Relaxed point defects in LiAl5Sb4Te2 (C2)

Each is one defect in a periodic cell, named by the atoms that it adds and removes. Nearby atoms may have rearranged, and its site needn't be the most stable one. Unless it was free, the lattice is the bulk crystal's, which may come from another functional.

One Te vacancy (Al20Li4Sb16Te7, charge +2), relaxed in r2SCAN+rVV10:
47
Lattice="2.7548 6.1627 -8.2706 2.7548 -6.1627 -8.2706 -13.7557 0 0.0052" pbc="T T T"
Al -4.185 0.044 -15.229
Te -2.055 1.523 -14.453
Al 0.025 -0.063 -13.806
Sb -4.824 -1.512 -13.132
Sb 2.049 1.555 -13.125
Al -2.768 -3.059 -12.406
Al 4.133 0.02 -12.446
Sb -0.722 -1.495 -11.702
Sb -7.573 1.558 -11.673
Al 1.309 -3.047 -11.038
Al -5.524 -0.055 -11.024
Al 1.318 3.006 -11.021
Te 3.457 -1.546 -10.39
Te -3.452 1.546 -10.408
Al -1.299 0.115 -9.653
Al -8.104 -2.942 -9.568
Al -8.137 3.113 -9.541
Sb 0.801 -4.622 -8.994
Sb -6.04 -1.478 -8.885
Sb 0.789 1.54 -8.905
Sb -6.087 4.608 -8.879
Li -4.069 -3.148 -8.276
Li -4.087 2.99 -8.252
Li 2.756 6.025 -8.293
Li 2.706 -0.176 -8.196
Sb -9.017 -4.61 -7.713
Sb -2.126 -1.397 -7.64
Sb -9.054 1.521 -7.615
Sb -2.135 4.664 -7.642
Al -0.449 -3.275 -7.15
Al -6.935 0.092 -6.969
Al -0.071 3.171 -7.008
Te -11.689 4.581 -6.16
Te -4.801 1.517 -6.14
Al -9.578 3.049 -5.551
Al -2.739 -0.064 -5.47
Al -9.177 -3.409 -5.443
Sb -7.528 -1.468 -4.851
Sb -0.77 1.635 -4.892
Al -5.478 -3.06 -4.154
Al 1.224 0.433 -3.697
Sb -3.424 -1.549 -3.407
Sb -10.222 1.624 -3.388
Al -8.291 -0.092 -2.698
Te 0.72 -1.623 -2.188
Te -6.195 1.5 -2.12
Al -4.056 0.037 -1.344

One Te vacancy (Al20Li4Sb16Te7, charge -2), relaxed in r2SCAN+rVV10:
47
Lattice="2.7548 6.1627 -8.2706 2.7548 -6.1627 -8.2706 -13.7557 0 0.0052" pbc="T T T"
Al -4.347 0.194 -15.21
Te -2.083 1.535 -14.465
Te -8.943 -1.543 -14.38
Al 0.052 -0.041 -13.841
Sb 2.089 1.553 -13.199
Sb -4.803 -1.479 -13.119
Al -2.705 -3.06 -12.42
Al 4.079 0.014 -12.31
Sb -7.66 1.701 -11.793
Sb -0.585 -1.565 -11.729
Al 1.452 -3.248 -11.092
Al -5.596 0.069 -11.082
Al 1.38 3.026 -11.087
Te -3.398 1.495 -10.383
Te 3.383 -1.546 -10.25
Al -1.198 0.002 -9.58
Al -8.27 3.086 -9.557
Al -8.201 -3.015 -9.487
Sb 0.805 -4.717 -9.021
Sb -6.154 -1.4 -8.943
Sb 0.848 1.568 -8.949
Sb -6.261 4.727 -8.887
Li -4.015 -2.971 -8.257
Li -4.232 3.057 -8.282
Li -10.871 6.079 -8.318
Li 2.536 -0.31 -7.796
Sb -2.129 4.606 -7.65
Sb -1.729 -1.652 -7.558
Sb -9.092 1.514 -7.536
Sb -9.168 -4.354 -7.429
Al -0.054 3.093 -6.957
Al 0.581 -3.095 -6.894
Al -7.002 0.019 -6.844
Te -4.762 1.448 -6.149
Al -10.691 -2.661 -5.668
Al -2.535 -0.093 -5.565
Al -9.592 3.053 -5.449
Sb -7.839 -1.597 -4.855
Sb -0.428 1.415 -4.883
Al -11.874 -0.304 -4.452
Al -5.621 -3.011 -4.185
Sb -3.444 -1.553 -3.498
Sb -10.3 1.626 -3.33
Al -8.29 -0.015 -2.754
Te 0.724 -1.561 -2.241
Te -6.161 1.528 -2.092
Al -4.028 0 -1.37

One Te vacancy (Al20Li4Sb16Te7, charge -1, atomic moments summing to 0.4 μB), loosely relaxed in r2SCAN+rVV10:
47
Lattice="2.7548 6.1627 -8.2706 2.7548 -6.1627 -8.2706 -13.7557 0 0.0052" pbc="T T T"
Al -4.343 0.195 -15.179
Te -2.08 1.54 -14.451
Te -8.94 -1.559 -14.397
Al 0.073 -0.027 -13.853
Sb 2.117 1.582 -13.193
Sb -4.816 -1.496 -13.115
Al -2.709 -3.055 -12.427
Al 4.112 0.025 -12.347
Sb -7.623 1.678 -11.754
Sb -0.577 -1.562 -11.746
Al 1.463 -3.232 -11.1
Al -5.584 0.033 -11.061
Al 1.362 3.022 -11.075
Te -3.41 1.491 -10.367
Te 3.401 -1.534 -10.295
Al -1.208 0.01 -9.608
Al -8.217 -3.026 -9.524
Al -8.267 3.082 -9.546
Sb 0.843 -4.673 -8.997
Sb 0.849 1.544 -8.95
Sb -6.159 -1.445 -8.943
Sb -6.275 4.734 -8.863
Li -4.043 -3.012 -8.264
Li -4.225 3.073 -8.277
Li -10.88 6.069 -8.295
Li 2.563 -0.344 -7.868
Sb -2.116 4.621 -7.657
Sb -1.812 -1.607 -7.579
Sb -9.106 1.495 -7.551
Sb -9.177 -4.364 -7.449
Al -0.055 3.086 -6.975
Al 0.431 -3.018 -6.919
Al -7.004 0.021 -6.883
Te -4.783 1.454 -6.16
Al -10.348 -2.651 -5.562
Al -2.593 -0.088 -5.555
Al -9.597 3.034 -5.466
Sb -0.47 1.405 -4.901
Sb -7.789 -1.558 -4.837
Al -11.986 -0.308 -4.417
Al -5.61 -3.04 -4.16
Sb -3.457 -1.545 -3.475
Sb -10.319 1.581 -3.363
Al -8.298 -0.015 -2.72
Te 0.71 -1.566 -2.228
Te -6.162 1.528 -2.098
Al -4.013 0.034 -1.348

One Te vacancy (Al20Li4Sb16Te7, charge -3, atomic moments summing to 0.4 μB), relaxed in r2SCAN+rVV10:
47
Lattice="2.7548 6.1627 -8.2706 2.7548 -6.1627 -8.2706 -13.7557 0 0.0052" pbc="T T T"
Al -4.307 0.131 -15.248
Te -2.068 1.516 -14.452
Te -8.93 -1.544 -14.397
Al 0.069 -0.03 -13.819
Sb 2.106 1.568 -13.185
Sb -4.813 -1.496 -13.127
Al -2.726 -3.055 -12.397
Al 4.102 0.013 -12.317
Sb -7.628 1.7 -11.836
Sb -0.629 -1.524 -11.702
Al -5.604 0.061 -11.088
Al 1.394 -3.196 -11.045
Al 1.42 3.001 -11.033
Te -3.41 1.513 -10.394
Te 3.399 -1.542 -10.245
Al -8.249 3.067 -9.586
Al -8.181 -3.063 -9.532
Al -1.249 0.024 -9.548
Sb -6.155 -1.42 -8.959
Sb 0.77 -4.611 -8.925
Sb 0.835 1.541 -8.897
Sb -6.21 4.674 -8.922
Li -4.051 -3.007 -8.264
Li -4.184 3.039 -8.265
Li 2.543 -0.357 -7.738
Sb -9.09 1.503 -7.559
Sb -2.114 4.635 -7.644
Sb -9.095 -4.413 -7.456
Sb -1.834 -1.615 -7.544
Al -7.012 -0.007 -6.854
Al -0.068 3.102 -6.926
Al 0.558 -2.908 -6.803
Te -4.793 1.457 -6.129
Al -10.56 -2.631 -5.74
Al -2.561 -0.045 -5.537
Al -9.597 3.019 -5.452
Sb -7.79 -1.655 -4.875
Sb -0.501 1.493 -4.826
Al -11.991 -0.367 -4.649
Al -5.552 -2.984 -4.174
Sb -3.379 -1.543 -3.449
Sb -10.362 1.55 -3.383
Al -8.315 -0.053 -2.805
Te 0.754 -1.571 -2.264
Te -6.182 1.498 -2.101
Al -3.998 0.04 -1.347
Li -13.647 -0.055 -0.087

One Sb vacancy (Al20Li4Sb15Te8, charge +3), relaxed in r2SCAN+rVV10:
47
Lattice="2.7548 6.1627 -8.2706 2.7548 -6.1627 -8.2706 -13.7557 0 0.0052" pbc="T T T"
Al -3.721 -0.395 -15.016
Te -2.027 1.499 -14.388
Al 0.114 -0.094 -13.778
Sb 2.035 1.604 -13.128
Sb -4.848 -1.626 -13
Al 4.064 0.041 -12.508
Al -2.745 3.073 -12.332
Sb -0.689 -1.518 -11.686
Sb -7.571 1.442 -11.642
Al 1.273 -3.183 -11.049
Al -5.444 -0.029 -10.957
Al 1.297 3.014 -11.003
Te 3.365 -1.536 -10.459
Te -3.424 1.542 -10.295
Al -8.051 -2.648 -10.174
Al -1.277 0.03 -9.568
Al -8.271 3.103 -9.602
Sb -6.253 4.706 -9.052
Sb 0.878 -4.606 -8.888
Sb -6.111 -1.537 -8.869
Sb 0.778 1.533 -8.916
Li -4.141 -3.219 -8.279
Li -10.983 -0.084 -8.285
Li -10.754 -6.111 -8.241
Li -4.227 3.09 -8.236
Sb -2.188 -1.538 -7.654
Sb -9.053 1.566 -7.63
Sb -2.154 4.64 -7.641
Al -0.163 -3.075 -7.006
Al -6.986 0.116 -6.973
Al -0.101 3.126 -7.012
Te 1.979 -1.55 -6.191
Te -4.826 1.49 -6.16
Te 2.068 4.64 -6.241
Al -9.651 3.049 -5.575
Al -2.711 -0.082 -5.546
Al -9.819 -2.766 -4.988
Sb -7.531 -1.518 -4.881
Sb -0.738 1.586 -4.897
Al 1.273 0.041 -4.151
Al -5.453 3.038 -4.095
Sb -10.314 1.493 -3.495
Sb -3.434 -1.527 -3.435
Al -8.185 0.037 -2.776
Te 0.649 -1.556 -2.12
Te -6.091 1.482 -2.056
Al -3.932 -0.001 -1.284

One Sb vacancy (Al20Li4Sb15Te8, charge -3), loosely relaxed in r2SCAN+rVV10:
47
Lattice="2.7548 6.1627 -8.2706 2.7548 -6.1627 -8.2706 -13.7557 0 0.0052" pbc="T T T"
Al -4.242 0.14 -15.227
Te -1.968 1.427 -14.459
Te -8.942 -1.544 -14.425
Al 0.076 -0.115 -13.778
Sb -4.853 -1.526 -13.15
Sb 2.069 1.522 -13.086
Al -9.537 0.064 -12.311
Sb -7.519 1.722 -11.842
Sb -0.732 -1.59 -11.692
Al -5.646 0.007 -11.082
Al 1.324 -3.139 -10.995
Al 1.313 3.052 -11.015
Te -10.293 -1.629 -10.351
Te -3.449 1.488 -10.431
Te 3.38 4.645 -10.301
Al -1.364 0.017 -9.593
Al -8.221 3.025 -9.605
Al -8.105 -3.123 -9.484
Sb -6.088 -1.497 -9.019
Sb 0.724 1.523 -8.95
Sb -6.283 4.712 -8.965
Sb 0.709 -4.613 -8.898
Li -4.152 -3.266 -8.428
Li -4.244 3.054 -8.332
Li 2.671 -0.154 -8.181
Li -10.746 -5.885 -8.062
Sb -2.196 -1.569 -7.632
Sb -9.063 1.516 -7.617
Sb -2.139 4.613 -7.646
Sb -8.803 -4.049 -7.044
Al -0.077 3.113 -6.979
Al -0.079 -2.988 -6.905
Al -7.107 -0.175 -6.926
Te -4.927 1.45 -6.23
Te -11.733 -1.647 -6.046
Al -2.801 -0.055 -5.557
Al -9.627 2.981 -5.507
Al -7.784 -1.993 -5.247
Sb -0.781 1.566 -4.867
Al -5.663 -3.06 -4.277
Al 1.279 -0.008 -4.183
Al -5.582 3.012 -4.162
Sb -3.498 -1.58 -3.474
Sb -10.371 1.483 -3.402
Al -8.547 -0.531 -3.159
Te -6.359 1.251 -2.311
Al -4.101 0.023 -1.385

One Sb vacancy (Al20Li4Sb15Te8, charge +1), relaxed in r2SCAN+rVV10:
47
Lattice="2.7548 6.1627 -8.2706 2.7548 -6.1627 -8.2706 -13.7557 0 0.0052" pbc="T T T"
Al -4.64 0.46 -14.93
Te -8.905 -1.483 -14.51
Te -2.173 1.516 -14.338
Al 0.003 -0.06 -13.8
Sb 2.031 1.583 -13.169
Sb -4.867 -1.503 -13.045
Al 4.135 0.093 -12.466
Al -2.728 3.12 -12.304
Sb -0.673 -1.545 -11.695
Sb -7.504 1.526 -11.623
Al 1.337 -3.213 -11.089
Al 1.345 3.028 -11.036
Al -5.553 -0.127 -10.873
Te 3.387 -1.527 -10.444
Te -3.483 1.523 -10.272
Al -8.054 -2.72 -10.139
Al -1.296 0.046 -9.578
Al -8.177 3.201 -9.58
Sb 0.889 -4.634 -8.924
Sb 0.78 1.552 -8.942
Sb -6.144 -1.639 -8.75
Sb -6.438 5.006 -8.676
Li -4.369 3.209 -8.259
Li -10.585 -5.985 -8.207
Li -4.073 -3.275 -8.232
Li -11.023 -0.116 -8.19
Sb -9.021 1.566 -7.664
Sb -2.177 4.659 -7.652
Sb -2.103 -1.562 -7.641
Al -0.004 -3.043 -7.001
Al -0.088 3.16 -7.026
Al -7.031 0.032 -6.85
Te -11.464 -1.859 -6.178
Te -4.84 1.488 -6.191
Al -9.2 -3.628 -5.603
Al -2.702 -0.068 -5.562
Al -9.596 3.075 -5.599
Sb -0.638 1.515 -4.94
Sb -7.614 -1.607 -4.765
Al 1.41 -0.129 -4.284
Al -5.505 3.098 -4.166
Sb -10.311 1.49 -3.56
Sb -3.398 -1.504 -3.418
Al -8.331 -0.067 -2.661
Te 0.679 -1.54 -2.139
Te -6.166 1.469 -2.145
Al -3.974 0.042 -1.306

One Sb vacancy (Al20Li4Sb15Te8, charge -1), relaxed in r2SCAN+rVV10:
47
Lattice="2.7548 6.1627 -8.2706 2.7548 -6.1627 -8.2706 -13.7557 0 0.0052" pbc="T T T"
Al -4.577 0.422 -14.85
Te -8.832 -1.415 -14.581
Te -2.105 1.542 -14.363
Al 0.034 -0.033 -13.804
Sb 2.078 1.576 -13.175
Sb -4.859 -1.563 -13.017
Al -9.575 0.048 -12.439
Al -2.736 3.128 -12.324
Sb -0.684 -1.537 -11.72
Sb -7.471 1.568 -11.717
Al 1.38 -3.125 -11.083
Al 1.378 3.056 -11.06
Al -5.661 -0.202 -10.866
Te 3.436 -1.547 -10.469
Te -3.517 1.49 -10.321
Al -1.305 0.073 -9.607
Al -8.189 3.178 -9.597
Al -8.552 -3.348 -9.255
Sb 0.88 -4.612 -8.958
Sb 0.772 1.585 -8.967
Sb -6.339 -1.737 -8.829
Sb -6.455 5.015 -8.695
Li -10.364 -5.688 -8.3
Li -4.131 -3.157 -8.283
Li 2.735 -0.116 -8.275
Li -4.347 3.224 -8.292
Sb -2.08 -1.54 -7.653
Sb -9.005 1.558 -7.642
Sb -2.143 4.666 -7.65
Al 0.024 -3.022 -7.007
Al -0.031 3.196 -7.016
Al -6.996 -0.027 -6.925
Te -11.463 -1.819 -6.196
Te -4.831 1.491 -6.211
Al -9.047 -3.716 -5.788
Al -2.675 -0.03 -5.582
Al -9.626 3.032 -5.539
Sb -0.612 1.548 -4.929
Sb -7.626 -1.611 -4.809
Al -12.267 -0.08 -4.279
Al -5.512 3.066 -4.152
Sb -3.388 -1.492 -3.441
Sb -10.395 1.624 -3.407
Al -8.442 -0.046 -2.727
Te -6.199 1.439 -2.15
Te 0.685 -1.5 -2.14
Al -3.976 0.06 -1.321

One Sb vacancy (Al20Li4Sb15Te8, charge +2, atomic moments summing to 0.3 μB), relaxed in r2SCAN+rVV10:
47
Lattice="2.7548 6.1627 -8.2706 2.7548 -6.1627 -8.2706 -13.7557 0 0.0052" pbc="T T T"
Al -4.077 -0.072 -15.002
Te 4.836 -1.492 -14.517
Te -2.065 1.522 -14.362
Al 0.073 -0.083 -13.78
Sb 2.036 1.599 -13.138
Sb -4.877 -1.596 -12.993
Al 4.093 0.056 -12.479
Al -2.747 3.108 -12.324
Sb -0.681 -1.53 -11.682
Sb -7.562 1.494 -11.641
Al 1.3 -3.201 -11.059
Al 1.322 3.028 -11.007
Al -5.521 -0.06 -10.92
Te 3.369 -1.535 -10.442
Te -3.46 1.533 -10.298
Al -8.061 -2.686 -10.122
Al -1.295 0.04 -9.571
Al -8.249 3.137 -9.602
Sb 0.894 -4.624 -8.893
Sb 0.768 1.544 -8.926
Sb -6.306 4.801 -8.923
Sb -6.124 -1.573 -8.811
Li -4.115 -3.238 -8.271
Li 2.743 -0.089 -8.254
Li -10.606 -5.982 -8.162
Li -4.255 3.124 -8.24
Sb -2.154 -1.552 -7.648
Sb -9.038 1.561 -7.64
Sb -2.157 4.656 -7.643
Al -0.09 -3.057 -7.002
Al -0.091 3.144 -7.012
Al -6.999 0.079 -6.909
Te -11.661 -1.658 -6.173
Te -4.826 1.495 -6.174
Al -2.706 -0.076 -5.553
Al -9.65 3.051 -5.583
Al -9.588 -3.199 -5.434
Sb -0.691 1.553 -4.91
Sb -7.58 -1.564 -4.843
Al 1.327 -0.035 -4.186
Al -5.471 3.066 -4.128
Sb -10.324 1.497 -3.508
Sb -3.416 -1.518 -3.426
Al -8.247 -0.01 -2.759
Te 0.651 -1.525 -2.088
Te -6.119 1.472 -2.102
Al -3.939 0.018 -1.291

One Sb vacancy (Al20Li4Sb15Te8, charge -2, atomic moments summing to 0.4 μB), loosely relaxed in r2SCAN+rVV10:
47
Lattice="2.7548 6.1627 -8.2706 2.7548 -6.1627 -8.2706 -13.7557 0 0.0052" pbc="T T T"
Al -4.203 0.138 -15.238
Te 4.811 -1.528 -14.454
Te -1.95 1.426 -14.46
Al 0.091 -0.127 -13.775
Sb -4.841 -1.51 -13.14
Sb 2.069 1.532 -13.092
Al -9.515 0.106 -12.373
Sb -7.443 1.748 -11.814
Sb -0.725 -1.591 -11.692
Al 1.331 -3.137 -11.001
Al -5.582 0.022 -11.049
Al 1.306 3.035 -11.008
Te -10.279 -1.593 -10.393
Te -3.418 1.489 -10.396
Te 3.373 4.642 -10.304
Al -1.336 0.004 -9.582
Al -8.221 3.063 -9.611
Al -8.126 -3.096 -9.515
Sb -6.134 -1.468 -8.964
Sb -6.25 4.704 -8.996
Sb 0.707 -4.61 -8.903
Sb 0.741 1.514 -8.935
Li -4.183 -3.267 -8.434
Li -4.254 3.019 -8.297
Li 2.672 -0.187 -8.182
Li -10.775 -5.897 -8.086
Sb -2.213 -1.574 -7.641
Sb -9.105 1.544 -7.613
Sb -2.149 4.599 -7.645
Sb -8.805 -4.085 -7.101
Al -0.084 3.102 -6.977
Al -0.095 -2.991 -6.916
Al -7.174 -0.122 -6.904
Te -4.962 1.408 -6.196
Te -11.73 -1.679 -6.038
Al -2.797 -0.076 -5.551
Al -9.635 3.029 -5.504
Al -7.846 -2.13 -5.223
Sb -0.784 1.558 -4.866
Al -5.65 -3.1 -4.263
Al 1.271 -0.022 -4.195
Al -5.575 3.023 -4.157
Sb -3.506 -1.593 -3.468
Sb -10.386 1.503 -3.43
Al -8.51 -0.43 -3.162
Te -6.356 1.261 -2.306
Al -4.096 0.01 -1.376

One Li vacancy (Al20Li3Sb16Te8, charge -1), relaxed in r2SCAN+rVV10:
47
Lattice="2.7548 6.1627 -8.2706 2.7548 -6.1627 -8.2706 -13.7557 0 0.0052" pbc="T T T"
Al -4.276 0.076 -15.25
Te -8.888 -1.474 -14.549
Te -2.076 1.485 -14.419
Al 0.062 -0.052 -13.776
Sb -4.834 -1.517 -13.125
Sb 2.073 1.573 -13.114
Al 4.147 -0.005 -12.46
Al -2.756 -3.056 -12.406
Sb -0.666 -1.542 -11.679
Sb -7.571 1.574 -11.695
Al 1.339 -3.174 -10.974
Al -5.566 -0.051 -11.015
Al 1.398 3.068 -11.007
Te 3.452 -1.578 -10.414
Te -3.441 1.504 -10.378
Al -1.276 0.052 -9.586
Al -8.219 3.165 -9.603
Al -8.193 -3.078 -9.541
Sb 0.935 -4.699 -8.87
Sb -6.137 -1.529 -8.915
Sb 0.767 1.583 -8.927
Sb -6.14 4.66 -8.926
Li -4.123 -3.148 -8.267
Li 2.756 -0.071 -8.273
Li -4.123 3.048 -8.267
Sb -9.175 -4.699 -7.675
Sb -2.105 -1.529 -7.628
Sb -9.008 1.581 -7.617
Sb -2.102 4.66 -7.617
Al -0.047 -3.078 -7.005
Al -6.966 0.05 -6.957
Al -0.021 3.165 -6.94
Te -4.803 1.499 -6.158
Te -11.695 -1.582 -6.126
Al -9.579 -3.175 -5.569
Al -2.673 -0.054 -5.525
Al -9.638 3.066 -5.536
Sb -7.577 -1.54 -4.861
Sb -0.67 1.573 -4.848
Al -5.488 -3.056 -4.133
Al -12.389 -0.007 -4.08
Sb -3.408 -1.518 -3.418
Sb -10.316 1.572 -3.43
Al -8.301 -0.048 -2.763
Te -6.167 1.492 -2.116
Te 0.647 -1.472 -1.989
Al -3.964 0.076 -1.293

One Al vacancy (Al19Li4Sb16Te8, charge -3), relaxed in r2SCAN+rVV10:
47
Lattice="2.7548 6.1627 -8.2706 2.7548 -6.1627 -8.2706 -13.7557 0 0.0052" pbc="T T T"
Al -4.237 0.042 -15.21
Te -2.062 1.489 -14.413
Te -8.947 -1.547 -14.322
Al 0.163 0.047 -13.755
Sb -4.857 -1.53 -13.102
Sb 2.266 1.453 -13.054
Al -2.744 -3.023 -12.404
Sb -7.755 1.45 -11.763
Sb -0.63 -1.527 -11.71
Al -5.65 0.046 -11.057
Al 1.368 2.986 -11.121
Al 1.425 -3.107 -10.947
Te 3.455 -1.544 -10.478
Te -3.431 1.492 -10.393
Te 3.447 4.59 -10.372
Al -8.106 3.071 -9.693
Al -8.296 -2.991 -9.604
Al -1.252 0.045 -9.602
Sb -6.145 -1.528 -8.981
Sb 0.772 1.592 -8.951
Sb 0.734 -4.59 -8.894
Sb -6.129 4.668 -8.924
Li -4.137 -3.116 -8.257
Li 2.776 -0.103 -8.34
Li -4.11 3.046 -8.276
Li 2.731 6.058 -8.197
Sb -8.976 1.574 -7.65
Sb -9.013 -4.571 -7.593
Sb -2.115 -1.494 -7.62
Sb -2.098 4.635 -7.561
Al -6.968 0.018 -6.991
Al -0.137 -3.091 -6.854
Al 0.054 3.172 -6.941
Te -11.693 -1.574 -6.164
Te -4.824 1.503 -6.157
Al -9.668 3.054 -5.596
Al -2.687 -0.03 -5.515
Al -9.61 -3.178 -5.422
Sb -7.584 -1.515 -4.851
Sb -0.683 1.579 -4.839
Al -5.501 -3.048 -4.133
Al 1.377 0.002 -4.136
Sb -3.417 -1.516 -3.418
Sb -10.318 1.578 -3.436
Al -8.311 -0.026 -2.754
Te -6.178 1.51 -2.109
Al -4.032 0.02 -1.28

One Al vacancy (Al19Li4Sb16Te8, charge -2, atomic moments summing to 0.5 μB), relaxed in r2SCAN+rVV10:
47
Lattice="2.7548 6.1627 -8.2706 2.7548 -6.1627 -8.2706 -13.7557 0 0.0052" pbc="T T T"
Al -4.204 0.035 -15.212
Te -2.008 1.476 -14.393
Te -8.954 -1.538 -14.307
Al 0.209 -0.013 -13.729
Sb -4.859 -1.543 -13.124
Sb 2.293 1.534 -13.04
Al -2.744 -3.037 -12.405
Sb -7.781 1.531 -11.776
Sb -0.631 -1.542 -11.688
Al -5.696 -0.013 -11.082
Al 1.381 3.023 -11.061
Al 1.439 -3.108 -10.949
Te 3.463 -1.536 -10.492
Te -3.482 1.482 -10.415
Al -8.158 3.105 -9.652
Al -8.3 -2.996 -9.62
Al -1.285 0.038 -9.602
Sb -6.165 -1.531 -8.974
Sb 0.771 -4.594 -8.895
Sb 0.749 1.585 -8.941
Sb -6.115 4.646 -8.929
Li 2.764 -0.126 -8.366
Li -4.152 -3.132 -8.262
Li -4.093 3.029 -8.273
Li -11.012 6.036 -8.168
Sb -9.017 1.571 -7.65
Sb -8.992 -4.581 -7.602
Sb -2.127 -1.513 -7.614
Sb -2.079 4.634 -7.567
Al -6.993 0.02 -6.994
Al -0.086 -3.056 -6.895
Al 0.057 3.167 -6.922
Te -11.691 -1.537 -6.176
Te -4.839 1.496 -6.164
Al -9.682 3.052 -5.591
Al -9.624 -3.142 -5.483
Al -2.696 -0.034 -5.518
Sb -7.583 -1.524 -4.85
Sb -0.691 1.576 -4.838
Al -5.5 -3.063 -4.135
Al 1.378 0.026 -4.136
Sb -3.419 -1.524 -3.422
Sb -10.308 1.574 -3.431
Al -8.301 -0.034 -2.751
Te 0.69 -1.533 -2.089
Te -6.163 1.501 -2.104
Al -4.008 0.02 -1.279

One interstitial Te atom (Al20Li4Sb16Te9, charge -2), relaxed in r2SCAN+rVV10:
49
Lattice="2.7548 6.1627 -8.2706 2.7548 -6.1627 -8.2706 -13.7557 0 0.0052" pbc="T T T"
Al -4.469 0.031 -15.059
Te 2.857 -1.093 -14.428
Te -2.124 1.402 -14.383
Te -7.582 -0.992 -14.335
Al 0.338 -0.183 -13.964
Sb -4.553 -1.665 -12.959
Sb 1.989 1.769 -13.017
Al -9.529 0.042 -12.541
Al -2.507 -3.096 -12.247
Sb -0.481 -1.489 -11.771
Sb -7.553 1.647 -11.627
Al -5.532 -0.053 -11.07
Al 1.419 -3.125 -10.995
Al 1.217 3.189 -10.978
Te -10.232 -1.514 -10.425
Te -3.427 1.478 -10.414
Te -3.483 -4.627 -10.3
Al -1.235 0.034 -9.693
Al -8.081 -2.877 -9.602
Al -8.245 3.169 -9.537
Sb 0.654 -4.575 -8.919
Sb -5.988 -1.465 -8.916
Sb 0.759 1.586 -8.948
Sb -6.317 4.745 -8.814
Li -4.658 2.748 -8.422
Li 2.708 -6.099 -8.334
Li 2.753 -0.061 -8.311
Li -4.122 -3.175 -8.125
Sb -2.724 4.49 -7.937
Sb -9.025 -4.388 -7.688
Sb -2.108 -1.479 -7.692
Sb -8.978 1.505 -7.605
Al -0.675 2.852 -7.159
Al -0.108 -2.995 -6.912
Al -6.943 0 -6.925
Te 2.051 -1.516 -6.168
Te -4.814 1.469 -6.078
Al -9.615 -3.074 -5.496
Al -2.741 -0.14 -5.521
Al -9.315 2.93 -5.442
Sb -7.603 -1.5 -4.776
Sb -0.78 1.478 -4.831
Al -5.542 -3.11 -4.188
Al 1.355 0.044 -4.139
Sb -3.579 -1.487 -3.414
Sb -10.334 1.586 -3.388
Al -8.348 -0.035 -2.666
Te 0.628 -1.5 -2.1
Al -4.175 0.001 -1.267

One interstitial Te atom (Al20Li4Sb16Te9, charge -1, atomic moments summing to 0.5 μB), relaxed in r2SCAN+rVV10:
49
Lattice="2.7548 6.1627 -8.2706 2.7548 -6.1627 -8.2706 -13.7557 0 0.0052" pbc="T T T"
Li 5.462 0.006 -16.522
Al -4.226 0.119 -15.139
Te 2.881 -1.088 -14.572
Te -2.022 1.489 -14.374
Te -7.821 -1.076 -14.156
Al 0.26 -0.116 -13.896
Sb -4.625 -1.582 -13.068
Sb 1.993 1.772 -13.009
Al 4.124 0.08 -12.443
Al -2.579 -3.055 -12.342
Sb -0.532 -1.502 -11.764
Sb -7.581 1.661 -11.602
Al -5.566 -0.04 -11.085
Al 1.379 -3.134 -11.008
Al 1.234 3.189 -10.949
Te -3.483 -4.583 -10.359
Te -10.269 -1.564 -10.411
Te -3.434 1.467 -10.42
Al -1.256 0.018 -9.678
Al -8.106 -2.949 -9.587
Al -8.198 3.213 -9.524
Sb -6.03 -1.484 -8.95
Sb 0.746 1.561 -8.95
Sb 0.687 -4.576 -8.916
Sb -6.194 4.747 -8.864
Li -4.574 2.736 -8.397
Li 2.759 -0.067 -8.304
Li -4.126 -3.149 -8.189
Sb -2.672 4.558 -7.866
Sb -2.118 -1.493 -7.675
Sb -8.993 -4.492 -7.645
Sb -8.979 1.529 -7.633
Al -0.666 2.799 -7.136
Al -6.95 0.003 -6.964
Al -0.095 -2.993 -6.924
Te -11.689 -1.538 -6.165
Te -4.819 1.453 -6.097
Al -9.611 -3.114 -5.488
Al -2.747 -0.149 -5.507
Al -9.333 2.893 -5.441
Sb -7.596 -1.511 -4.827
Sb -0.779 1.459 -4.815
Al -5.541 -3.077 -4.146
Al 1.363 0.02 -4.141
Sb -3.564 -1.483 -3.382
Sb -10.326 1.553 -3.386
Al -8.305 -0.033 -2.727
Te 0.647 -1.496 -2.071
Al -4.173 0.061 -1.285

One interstitial Sb atom (Al20Li4Sb17Te8, charge +1), loosely relaxed in r2SCAN+rVV10:
49
Lattice="2.7548 6.1627 -8.2706 2.7548 -6.1627 -8.2706 -13.7557 0 0.0052" pbc="T T T"
Sb 5.212 0.38 -15.712
Al -4.226 0.06 -15.188
Te -2.117 1.58 -14.414
Al 0 0.042 -13.778
Sb 2.003 1.664 -13.156
Sb -4.823 -1.453 -13.06
Al 4.351 0.423 -13.097
Al -2.736 -2.987 -12.377
Sb -0.656 -1.46 -11.681
Sb -7.508 1.64 -11.679
Al 1.512 -2.916 -11.063
Al 1.369 3.113 -11.051
Al -5.557 -0.005 -10.961
Te 3.438 -1.285 -10.374
Te -3.463 1.566 -10.363
Te -3.382 -4.564 -10.321
Al -8.294 -2.834 -9.71
Al -1.309 0.13 -9.613
Al -8.146 3.213 -9.618
Sb 0.631 -4.268 -8.96
Sb -6.153 -1.501 -8.889
Sb 0.753 1.643 -8.946
Sb -6.087 4.657 -8.833
Li -4.117 -3.061 -8.23
Li 2.724 0.023 -8.206
Li -4.056 3.066 -8.231
Li 2.635 3.714 -8.043
Sb -8.9 -4.319 -7.553
Sb -2.191 -1.348 -7.617
Sb -8.996 1.64 -7.643
Sb -2.125 4.767 -7.599
Al -6.945 0.119 -6.954
Al -0.219 3.09 -6.951
Al -0.179 -2.825 -6.874
Te -11.686 -1.508 -6.147
Te -4.839 1.595 -6.138
Al -2.811 -0.008 -5.461
Al -9.548 -2.946 -5.391
Al -9.46 2.96 -5.428
Te -11.942 3.962 -5.389
Sb -7.534 -1.36 -4.784
Sb -0.79 1.559 -4.811
Al -12.349 0.142 -4.189
Al -5.541 -3.002 -4.101
Sb -3.455 -1.498 -3.386
Sb -10.242 1.55 -3.31
Al -8.228 -0.006 -2.604
Te 0.743 -1.517 -2.241
Al -4.019 0.094 -1.311
